Relaxed structures from a DFT study of Se on Al's site at the coherent twin boundary on (111) in Al (Fm-3m)

They can include metastable forms, forms that only their symmetry keeps from distorting, and reference structures, such as a clean host or a free molecule. Many lattices were held, and may come from another functional. Learned potentials proposed many of the starting structures, and made any amorphous part.

A periodic cell with the fault and a point defect at one site (191 Al and 1 Se atoms), relaxed in r2SCAN:
192
Lattice="8.4618 -4.8854 0 0 9.7708 0 0 0 36.9409" pbc="T T T"
Al 8.446 -3.248 2.227
Al 2.837 1.638 2.228
Al 1.41 8.938 2.226
Al 5.627 -3.245 2.255
Al 4.207 -0.8 2.272
Al 7.035 -0.808 2.255
Al 5.656 1.64 2.255
Al 1.41 4.043 2.272
Al 4.249 4.078 2.255
Al 7.076 4.085 2.272
Al 0.003 6.495 2.255
Al 2.818 6.496 2.255
Al 5.637 -1.624 4.569
Al 8.436 -1.591 4.568
Al 4.271 0.822 4.566
Al 7.05 0.816 4.567
Al 8.445 3.218 4.566
Al 2.846 3.292 4.567
Al 5.645 3.261 4.569
Al 1.41 5.697 4.569
Al 4.229 5.702 4.567
Al 7.006 5.707 4.567
Al 2.837 8.106 4.567
Se 1.396 0.815 4.69
Al 7.073 -2.451 6.865
Al 4.25 -2.446 6.875
Al 2.861 -0.019 6.923
Al 5.657 -0.009 6.875
Al 4.208 2.434 6.865
Al 7.031 2.44 6.875
Al 1.409 2.495 6.925
Al 0.002 4.911 6.875
Al 2.817 4.911 6.875
Al 5.624 4.877 6.875
Al 8.42 4.867 6.926
Al 1.409 7.358 6.865
Al 5.647 -3.254 9.196
Al 1.41 -0.805 9.211
Al 4.243 -0.815 9.202
Al 7.058 -0.811 9.196
Al 0.001 1.634 9.211
Al 2.818 1.634 9.211
Al 5.633 1.631 9.196
Al 8.46 1.644 9.196
Al 1.409 4.093 9.203
Al 4.222 4.074 9.196
Al 7.037 4.07 9.203
Al 2.82 6.529 9.196
Al 8.457 -4.879 11.53
Al 4.23 -2.436 11.522
Al 7.047 -2.432 11.522
Al 2.823 0.007 11.53
Al 5.642 0.009 11.522
Al 8.459 0.01 11.522
Al 7.05 2.45 11.522
Al 1.409 2.456 11.53
Al 4.233 2.453 11.522
Al 2.821 4.896 11.522
Al 5.638 4.895 11.522
Al 1.409 7.333 11.522
Al 7.048 -4.06 13.823
Al 2.82 -1.621 13.823
Al 5.639 -1.618 13.824
Al 8.459 -1.617 13.823
Al 1.409 0.824 13.826
Al 4.232 0.825 13.823
Al 7.05 0.824 13.825
Al 2.821 3.268 13.823
Al 5.64 3.267 13.824
Al 8.46 3.265 13.823
Al 1.409 5.709 13.824
Al 4.229 5.71 13.825
Al 5.639 -3.247 16.13
Al 8.458 -3.246 16.128
Al 1.409 -0.806 16.128
Al 4.229 -0.804 16.129
Al 7.05 -0.803 16.13
Al 2.821 1.64 16.128
Al 5.641 1.638 16.13
Al 8.46 1.638 16.13
Al 1.409 4.082 16.129
Al 4.229 4.082 16.13
Al 7.05 4.081 16.129
Al 2.82 6.524 16.13
Al 8.461 -4.875 18.432
Al 4.23 -2.434 18.431
Al 7.049 -2.432 18.431
Al 2.819 0.01 18.432
Al 5.641 0.01 18.431
Al 8.46 0.011 18.431
Al 1.409 2.452 18.432
Al 4.23 2.453 18.431
Al 7.05 2.452 18.431
Al 2.82 4.896 18.431
Al 5.639 4.895 18.431
Al 1.409 7.337 18.431
Al 7.049 -4.062 20.734
Al 2.819 -1.62 20.734
Al 5.64 -1.62 20.733
Al 8.46 -1.62 20.734
Al 1.409 0.823 20.735
Al 4.23 0.823 20.734
Al 7.05 0.823 20.733
Al 2.82 3.266 20.734
Al 5.64 3.266 20.733
Al 8.46 3.265 20.734
Al 1.409 5.708 20.733
Al 4.229 5.708 20.733
Al 5.64 -3.25 23.038
Al 8.46 -3.25 23.039
Al 1.409 -0.809 23.039
Al 4.229 -0.807 23.038
Al 7.05 -0.807 23.038
Al 2.82 1.636 23.039
Al 5.64 1.635 23.038
Al 8.461 1.635 23.038
Al 1.409 4.077 23.038
Al 4.23 4.078 23.038
Al 7.051 4.078 23.038
Al 2.819 6.52 23.038
Al 8.461 -4.881 25.336
Al 4.231 -2.439 25.338
Al 7.05 -2.438 25.338
Al 2.82 0.004 25.336
Al 5.641 0.004 25.338
Al 8.46 0.005 25.338
Al 1.409 2.447 25.336
Al 4.231 2.447 25.338
Al 7.05 2.446 25.338
Al 2.82 4.89 25.338
Al 5.639 4.889 25.338
Al 1.409 7.331 25.338
Al 7.051 -4.069 27.658
Al 2.82 -1.627 27.658
Al 5.64 -1.626 27.658
Al 8.461 -1.627 27.658
Al 1.41 0.816 27.656
Al 4.23 0.816 27.658
Al 7.051 0.816 27.659
Al 2.821 3.258 27.658
Al 5.642 3.259 27.658
Al 1.41 5.7 27.658
Al 4.23 5.701 27.659
Al 0 8.143 27.658
Al 7.05 -2.442 29.978
Al 2.822 -0.002 29.979
Al 5.642 0 29.976
Al 1.41 2.444 29.979
Al 4.233 2.443 29.978
Al 7.051 2.441 29.977
Al -0.001 4.885 29.976
Al 2.821 4.885 29.976
Al 5.64 4.885 29.976
Al 8.46 4.884 29.979
Al 1.41 7.325 29.978
Al 4.231 7.326 29.977
Al 8.459 -3.257 32.278
Al 4.232 -0.817 32.28
Al 7.051 -0.815 32.276
Al 2.824 1.628 32.278
Al 5.642 1.627 32.276
Al 1.411 4.071 32.28
Al 4.231 4.07 32.276
Al 7.05 4.069 32.28
Al 0 6.512 32.276
Al 2.821 6.512 32.276
Al 5.641 6.512 32.276
Al 1.411 8.952 32.278
Al 5.64 -1.63 34.581
Al 8.459 -1.629 34.582
Al 1.411 0.812 34.573
Al 4.234 0.814 34.582
Al 7.052 0.812 34.589
Al 2.825 3.256 34.582
Al 5.644 3.256 34.582
Al 1.411 5.695 34.582
Al 4.231 5.697 34.589
Al 7.049 5.7 34.582
Al 0.001 8.136 34.582
Al 2.821 8.136 34.582
Al 4.228 -2.44 36.891
Al 7.048 -2.442 36.893
Al 2.822 -0.002 36.874
Al 5.637 0 36.891
Al 1.411 2.442 36.874
Al 4.235 2.443 36.894
Al 7.056 2.445 36.891
Al 0.002 4.879 36.891
Al 2.82 4.879 36.891
Al 5.647 4.885 36.891
Al 1.411 7.322 36.893
Al 0 9.769 36.874

A periodic cell with the fault and a point defect at one site (191 Al and 1 Se atoms), relaxed in r2SCAN:
192
Lattice="8.4618 -4.8854 0 0 9.7708 0 0 0 36.9409" pbc="T T T"
Se 2.809 1.64 2.24
Al 5.64 -3.256 2.261
Al 8.419 -3.259 2.261
Al 4.253 -0.847 2.262
Al 7.054 -0.815 2.261
Al 5.68 1.627 2.261
Al 8.46 1.63 2.261
Al 1.39 4.111 2.261
Al 4.25 4.108 2.261
Al 7.049 4.07 2.262
Al 2.821 6.517 2.261
Al 1.389 8.923 2.261
Al 2.82 -1.599 4.561
Al 5.658 -1.633 4.575
Al 1.385 0.802 4.61
Al 4.256 0.801 4.608
Al 7.065 0.803 4.575
Al 0.023 3.245 4.562
Al 5.617 3.244 4.562
Al 2.82 3.287 4.609
Al 8.445 3.253 4.575
Al 1.414 5.718 4.575
Al 4.227 5.718 4.575
Al 7.038 5.689 4.575
Al 4.229 -2.435 6.874
Al 7.057 -2.443 6.874
Al 2.82 0.003 6.892
Al 5.646 -0.001 6.877
Al 1.411 2.444 6.892
Al 4.229 2.443 6.892
Al 7.045 2.442 6.874
Al 0.004 4.883 6.874
Al 2.82 4.893 6.878
Al 5.636 4.883 6.874
Al 8.456 4.884 6.878
Al 1.411 7.336 6.874
Al 5.64 -3.254 9.198
Al 8.458 -3.256 9.204
Al 1.406 -0.812 9.204
Al 4.233 -0.812 9.204
Al 7.053 -0.813 9.204
Al 2.82 1.631 9.213
Al 5.643 1.629 9.204
Al 8.461 1.631 9.198
Al 1.41 4.077 9.204
Al 4.229 4.077 9.204
Al 7.048 4.072 9.204
Al 2.82 6.52 9.204
Al 8.458 -4.882 11.523
Al 4.231 -2.438 11.525
Al 7.05 -2.44 11.525
Al 2.819 0.001 11.524
Al 5.642 0.003 11.523
Al 1.406 2.448 11.524
Al 4.232 2.448 11.524
Al 7.05 2.446 11.525
Al -0.001 4.891 11.525
Al 2.819 4.892 11.523
Al 5.639 4.891 11.525
Al 1.407 7.333 11.525
Al 7.047 -4.066 13.826
Al 2.819 -1.626 13.824
Al 5.641 -1.625 13.827
Al 8.458 -1.622 13.824
Al 1.407 0.818 13.823
Al 4.231 0.818 13.823
Al 7.052 0.819 13.827
Al 2.819 3.264 13.823
Al 5.641 3.263 13.824
Al 8.458 3.26 13.827
Al 1.408 5.707 13.826
Al 4.23 5.707 13.826
Al 5.639 -3.251 16.128
Al 8.459 -3.251 16.129
Al 1.408 -0.81 16.129
Al 4.229 -0.81 16.129
Al 7.049 -0.809 16.129
Al 2.819 1.634 16.129
Al 5.64 1.634 16.129
Al 8.46 1.634 16.128
Al 1.408 4.077 16.129
Al 4.23 4.077 16.129
Al 7.05 4.077 16.129
Al 2.819 6.519 16.129
Al 8.459 -4.88 18.43
Al 4.229 -2.437 18.43
Al 7.049 -2.437 18.43
Al 2.819 0.007 18.432
Al 5.64 0.005 18.43
Al 8.46 0.006 18.43
Al 1.409 2.448 18.432
Al 4.228 2.448 18.432
Al 7.05 2.448 18.43
Al 2.819 4.892 18.43
Al 5.639 4.892 18.43
Al 1.408 7.334 18.43
Al 7.049 -4.065 20.732
Al 2.819 -1.622 20.733
Al 5.639 -1.623 20.732
Al 8.46 -1.623 20.733
Al 1.408 0.82 20.733
Al 4.229 0.82 20.733
Al 7.05 0.82 20.732
Al 2.819 3.263 20.733
Al 5.639 3.263 20.733
Al 8.46 3.262 20.732
Al 1.408 5.706 20.732
Al 4.229 5.706 20.732
Al 5.64 -3.252 23.037
Al 8.46 -3.252 23.037
Al 1.409 -0.81 23.037
Al 4.23 -0.81 23.037
Al 7.051 -0.81 23.037
Al 2.819 1.633 23.035
Al 5.64 1.633 23.037
Al 8.46 1.633 23.037
Al 1.409 4.076 23.037
Al 4.23 4.076 23.037
Al 7.05 4.076 23.037
Al 2.819 6.519 23.037
Al 8.46 -4.882 25.336
Al 4.231 -2.44 25.336
Al 7.049 -2.439 25.336
Al 2.82 0.005 25.335
Al 5.641 0.003 25.336
Al 8.461 0.005 25.336
Al 1.41 2.446 25.335
Al 4.229 2.446 25.335
Al 7.052 2.446 25.336
Al 2.82 4.891 25.336
Al 5.641 4.89 25.336
Al 1.409 7.331 25.336
Al 7.05 -4.068 27.654
Al 2.821 -1.627 27.655
Al 5.641 -1.628 27.654
Al 1.408 0.815 27.657
Al 4.233 0.815 27.657
Al 7.053 0.817 27.654
Al -0.001 3.259 27.655
Al 2.821 3.262 27.657
Al 5.642 3.259 27.655
Al 1.409 5.703 27.654
Al 4.232 5.703 27.654
Al 0 8.143 27.654
Al 4.232 -2.442 29.974
Al 7.052 -2.442 29.974
Al 0 0 29.978
Al 2.821 -0.002 29.975
Al 5.643 0 29.978
Al 1.409 2.444 29.975
Al 4.234 2.444 29.975
Al 7.052 2.443 29.974
Al 0.001 4.886 29.974
Al 2.821 4.887 29.978
Al 5.642 4.886 29.974
Al 1.411 7.329 29.974
Al 5.642 -3.257 32.28
Al 8.46 -3.256 32.273
Al 4.232 -0.816 32.274
Al 7.049 -0.812 32.272
Al 2.822 1.629 32.266
Al 5.644 1.629 32.274
Al 1.41 4.073 32.273
Al 4.233 4.073 32.273
Al 7.055 4.073 32.273
Al 0.001 6.514 32.28
Al 2.821 6.511 32.273
Al 1.411 8.954 32.274
Al 7.058 -4.069 34.587
Al 5.637 -1.624 34.587
Al 8.456 -1.624 34.584
Al 1.412 0.815 34.571
Al 4.23 0.815 34.571
Al 7.046 0.817 34.587
Al 2.822 3.256 34.571
Al 5.648 3.261 34.584
Al 1.412 5.694 34.587
Al 4.231 5.694 34.587
Al 0.005 8.146 34.587
Al 2.821 8.136 34.586
Al 1.385 2.458 36.849
Al 7.039 -2.432 36.889
Al 0.021 0.013 36.902
Al 2.82 -0.028 36.853
Al 5.62 0.013 36.902
Al 8.447 0.006 36.889
Al 4.258 2.458 36.851
Al 7.065 2.453 36.889
Al 2.821 4.861 36.901
Al 5.657 4.892 36.889
Al 1.413 7.312 36.889
Al 4.229 7.312 36.889

A periodic cell with the fault and a point defect at one site (191 Al and 1 Se atoms), relaxed in r2SCAN:
192
Lattice="8.4618 -4.8854 0 0 9.7708 0 0 0 36.9409" pbc="T T T"
Al 8.459 -3.226 2.306
Al 4.243 -0.825 2.269
Al 7.051 -0.795 2.269
Al 2.795 1.616 2.256
Al 5.621 1.622 2.269
Al 8.459 1.655 2.256
Al 1.405 4.09 2.269
Al 4.213 4.06 2.269
Al 7.022 4.057 2.306
Al 2.835 6.507 2.269
Al 5.661 6.501 2.257
Al 1.434 8.942 2.306
Al 5.644 -1.632 4.575
Al 8.459 -1.619 4.577
Al 1.406 0.813 4.589
Al 4.222 0.811 4.575
Al 7.049 0.821 4.575
Al 2.812 3.253 4.575
Al 5.631 3.252 4.578
Al 8.459 3.258 4.589
Al 1.407 5.706 4.575
Al 4.234 5.697 4.575
Al 7.05 5.699 4.589
Al 2.826 8.138 4.577
Al 7.048 -2.439 6.883
Al 2.822 -0.002 6.883
Al 5.639 0 6.877
Al 8.459 0.004 6.884
Al 1.409 2.446 6.883
Al 4.225 2.44 6.884
Al 7.046 2.439 6.883
Al 2.818 4.885 6.877
Al 5.635 4.884 6.883
Al 8.459 4.885 6.889
Al 1.411 7.325 6.883
Al 4.232 7.326 6.884
Al 8.459 -3.254 9.202
Al 4.23 -0.815 9.204
Al 7.049 -0.813 9.204
Al 2.82 1.629 9.201
Al 5.637 1.627 9.204
Al 8.459 1.626 9.201
Al 1.408 4.072 9.204
Al 4.227 4.07 9.204
Al 7.047 4.069 9.202
Al 2.82 6.513 9.204
Al 5.637 6.514 9.201
Al 1.41 8.955 9.202
Al 7.048 -2.442 11.525
Al 2.82 0 11.525
Al 5.639 0 11.526
Al 8.459 0 11.524
Al 1.409 2.444 11.525
Al 4.228 2.442 11.524
Al 7.049 2.441 11.525
Al 2.818 4.885 11.526
Al 5.637 4.886 11.525
Al 8.459 4.885 11.52
Al 1.408 7.326 11.525
Al 4.229 7.328 11.524
Al 5.638 -1.628 13.823
Al 8.459 -1.627 13.822
Al 1.408 0.814 13.824
Al 4.229 0.815 13.823
Al 7.049 0.813 13.823
Al 2.819 3.257 13.823
Al 5.638 3.256 13.822
Al 8.459 3.258 13.824
Al 1.408 5.699 13.823
Al 4.228 5.7 13.823
Al 7.05 5.7 13.824
Al 2.819 8.142 13.822
Al 5.638 -3.256 16.127
Al 8.459 -3.255 16.129
Al 1.409 -0.814 16.129
Al 4.229 -0.814 16.126
Al 7.049 -0.814 16.126
Al 2.819 1.63 16.127
Al 5.639 1.629 16.126
Al 8.46 1.628 16.127
Al 1.408 4.072 16.126
Al 4.229 4.072 16.126
Al 7.048 4.071 16.129
Al 2.818 6.514 16.126
Al 8.459 -4.884 18.429
Al 4.229 -2.442 18.429
Al 7.049 -2.442 18.429
Al 2.818 0.001 18.429
Al 5.639 0.001 18.429
Al 8.459 0.001 18.429
Al 1.408 2.444 18.429
Al 4.229 2.444 18.429
Al 7.049 2.444 18.429
Al 2.818 4.886 18.429
Al 5.639 4.886 18.429
Al 1.408 7.329 18.429
Al 7.048 -4.069 20.729
Al 2.819 -1.628 20.731
Al 5.639 -1.627 20.731
Al 8.459 -1.626 20.731
Al 1.409 0.816 20.729
Al 4.228 0.816 20.731
Al 7.049 0.816 20.731
Al 2.818 3.259 20.731
Al 5.638 3.258 20.731
Al 8.459 3.257 20.729
Al 1.408 5.701 20.731
Al 4.228 5.701 20.731
Al 5.637 -3.254 23.035
Al 8.459 -3.256 23.034
Al 1.407 -0.812 23.034
Al 4.229 -0.813 23.035
Al 7.049 -0.811 23.035
Al 2.819 1.631 23.035
Al 5.638 1.63 23.035
Al 8.459 1.629 23.035
Al 1.408 4.074 23.035
Al 4.228 4.073 23.035
Al 7.049 4.073 23.034
Al 2.819 6.515 23.035
Al 8.459 -4.883 25.337
Al 4.228 -2.44 25.334
Al 7.049 -2.439 25.333
Al 2.82 0.002 25.333
Al 5.639 0.002 25.332
Al 8.459 0.002 25.334
Al 1.408 2.446 25.333
Al 4.229 2.445 25.334
Al 7.048 2.444 25.333
Al 2.818 4.888 25.332
Al 5.637 4.887 25.333
Al 1.409 7.329 25.333
Al 7.046 -4.067 27.655
Al 2.82 -1.627 27.656
Al 5.637 -1.625 27.653
Al 8.459 -1.624 27.656
Al 1.41 0.818 27.655
Al 4.23 0.818 27.653
Al 7.049 0.815 27.653
Al 2.819 3.26 27.653
Al 5.637 3.259 27.656
Al 8.459 3.256 27.655
Al 1.408 5.701 27.653
Al 4.227 5.703 27.653
Al 8.459 -4.883 29.967
Al 4.225 -2.438 29.973
Al 7.045 -2.437 29.974
Al 2.822 0.004 29.974
Al 5.638 0.003 29.98
Al 8.459 -0.001 29.973
Al 1.411 2.448 29.974
Al 4.231 2.447 29.973
Al 7.048 2.441 29.974
Al 2.818 4.888 29.98
Al 5.634 4.889 29.974
Al 1.408 7.326 29.974
Al 5.631 -3.251 32.281
Al 8.459 -3.256 32.267
Al 1.407 -0.811 32.267
Al 4.222 -0.809 32.281
Al 7.049 -0.818 32.281
Al 2.824 1.635 32.281
Al 5.643 1.635 32.281
Al 8.459 1.623 32.281
Al 1.407 4.067 32.281
Al 4.234 4.076 32.281
Al 7.049 4.074 32.267
Al 2.812 6.52 32.281
Al 7.025 -4.056 34.553
Al 8.459 -1.654 34.6
Al 2.794 -1.613 34.6
Al 5.621 -1.62 34.587
Al 1.43 0.829 34.553
Al 4.242 0.827 34.587
Al 7.051 0.798 34.587
Al 8.459 3.232 34.553
Al 2.835 3.266 34.587
Al 5.661 3.272 34.6
Al 1.405 5.683 34.587
Al 4.213 5.713 34.587
Al 4.228 -2.441 36.898
Al 7.026 -2.404 36.898
Al 2.86 0.002 36.898
Al 5.638 0.001 36.898
Al 8.459 0.001 36.898
Al 4.228 2.444 36.899
Al 7.028 2.406 36.898
Al 1.43 2.481 36.898
Al 2.817 4.886 36.898
Al 5.593 4.887 36.898
Se 8.453 4.888 36.916
Al 1.428 7.292 36.898
